Relaxed crystal structures

Ni3Ga2Te2 (R-3m), relaxed in r2SCAN:
{"group": "R-3m", "cell": {"a": 4.055, "c": 26.019}, "sites": [["Ni", "3a", 0, 0, 0], ["Ni", "6c", 0, 0, 0.3949], ["Ga", "6c", 0, 0, 0.3003], ["Te", "6c", 0, 0, 0.1067]]}

Ni3Cd2Ga2 (I4/mmm), relaxed in r2SCAN:
{"group": "I4/mmm", "cell": {"a": 2.929, "c": 22.853}, "sites": [["Ni", "2a", 0, 0, 0], ["Ni", "4e", 0, 0, 0.1179], ["Ga", "4e", 0, 0, 0.4378], ["Cd", "4e", 0, 0, 0.3023]]}

Ni3Hg2Ga2 (I4/mmm), relaxed in r2SCAN:
{"group": "I4/mmm", "cell": {"a": 2.943, "c": 23.293}, "sites": [["Ni", "2a", 0, 0, 0], ["Ni", "4e", 0, 0, 0.115], ["Ga", "4e", 0, 0, 0.4397], ["Hg", "4e", 0, 0, 0.3048]]}

Ni4Ga3Te (R3m), relaxed in r2SCAN:
{"group": "R3m", "cell": {"a": 3.999, "c": 24.903}, "sites": [["Te", "3a", 0, 0, 0], ["Ni", "3a", 0, 0, 0.3906], ["Ni", "3a", 0, 0, 0.1012], ["Ni", "3a", 0, 0, 0.4927], ["Ni", "3a", 0, 0, 0.8929], ["Ga", "3a", 0, 0, 0.7819], ["Ga", "3a", 0, 0, 0.1957], ["Ga", "3a", 0, 0, 0.5919]]}

CaNiGa (P4/nmm), relaxed in PBEsol:
{"group": "P4/nmm", "origin": 2, "cell": {"a": 4.197, "c": 6.615}, "sites": [["Ni", "2a", 0.75, 0.25, 0], ["Ga", "2c", 0.25, 0.25, 0.176], ["Ca", "2c", 0.25, 0.25, 0.6838]]}

MgNiGa (P4/nmm), relaxed in PBEsol:
{"group": "P4/nmm", "origin": 2, "cell": {"a": 3.926, "c": 6.091}, "sites": [["Ni", "2a", 0.75, 0.25, 0], ["Ga", "2c", 0.25, 0.25, 0.2239], ["Mg", "2c", 0.25, 0.25, 0.6842]]}

CaNi2Ga (Pmma), relaxed in r2SCAN:
{"group": "Pmma", "cell": {"a": 5.003, "b": 3.944, "c": 6.693}, "sites": [["Ni", "2a", 0, 0, 0], ["Ni", "2f", 0.25, 0.5, 0.1095], ["Ga", "2e", 0.25, 0, 0.3141], ["Ca", "2f", 0.25, 0.5, 0.692]]}

LaNi2Ga (Pmma), relaxed in r2SCAN:
{"group": "Pmma", "cell": {"a": 5.175, "b": 4.023, "c": 6.8}, "sites": [["Ni", "2a", 0, 0, 0], ["Ni", "2f", 0.25, 0.5, 0.1146], ["Ga", "2e", 0.25, 0, 0.3101], ["La", "2f", 0.25, 0.5, 0.7002]]}

Ni2In2Ga (P-3m1), relaxed in PBEsol:
{"group": "P-3m1", "cell": {"a": 4.152, "c": 5.342}, "sites": [["Ga", "1a", 0, 0, 0], ["Ni", "2d", "1/3", "2/3", 0.1294], ["In", "2d", "1/3", "2/3", 0.648]]}

Ni3Ga3Ge2 (R3m), relaxed in r2SCAN:
{"group": "R3m", "cell": {"a": 4.017, "c": 24.342}, "sites": [["Ge", "3a", 0, 0, 0], ["Ni", "3a", 0, 0, 0.0974], ["Ga", "3a", 0, 0, 0.1995], ["Ga", "3a", 0, 0, 0.4063], ["Ge", "3a", 0, 0, 0.6008], ["Ni", "3a", 0, 0, 0.704], ["Ga", "3a", 0, 0, 0.8064], ["Ni", "3a", 0, 0, 0.9044]]}

Ni3Ga4Sb (R3m), relaxed in r2SCAN:
{"group": "R3m", "cell": {"a": 4.065, "c": 25.383}, "sites": [["Sb", "3a", 0, 0, 0], ["Ni", "3a", 0, 0, 0.1025], ["Ga", "3a", 0, 0, 0.2003], ["Ga", "3a", 0, 0, 0.414], ["Ga", "3a", 0, 0, 0.5891], ["Ni", "3a", 0, 0, 0.7119], ["Ga", "3a", 0, 0, 0.8087], ["Ni", "3a", 0, 0, 0.9017]]}

Ni3Ga3Ge2 (R-3m), relaxed in r2SCAN:
{"group": "R-3m", "cell": {"a": 3.999, "c": 24.542}, "sites": [["Ga", "3a", 0, 0, 0], ["Ni", "3b", 0, 0, 0.5], ["Ge", "6c", 0, 0, 0.2035], ["Ni", "6c", 0, 0, 0.3038], ["Ga", "6c", 0, 0, 0.4027]]}

Ni3Ga3Ge2 (R3m), relaxed in r2SCAN:
{"group": "R3m", "cell": {"a": 3.978, "c": 24.781}, "sites": [["Ge", "3a", 0, 0, 0], ["Ge", "3a", 0, 0, 0.1995], ["Ni", "3a", 0, 0, 0.3023], ["Ga", "3a", 0, 0, 0.4042], ["Ni", "3a", 0, 0, 0.4997], ["Ga", "3a", 0, 0, 0.594], ["Ni", "3a", 0, 0, 0.6937], ["Ga", "3a", 0, 0, 0.7963]]}
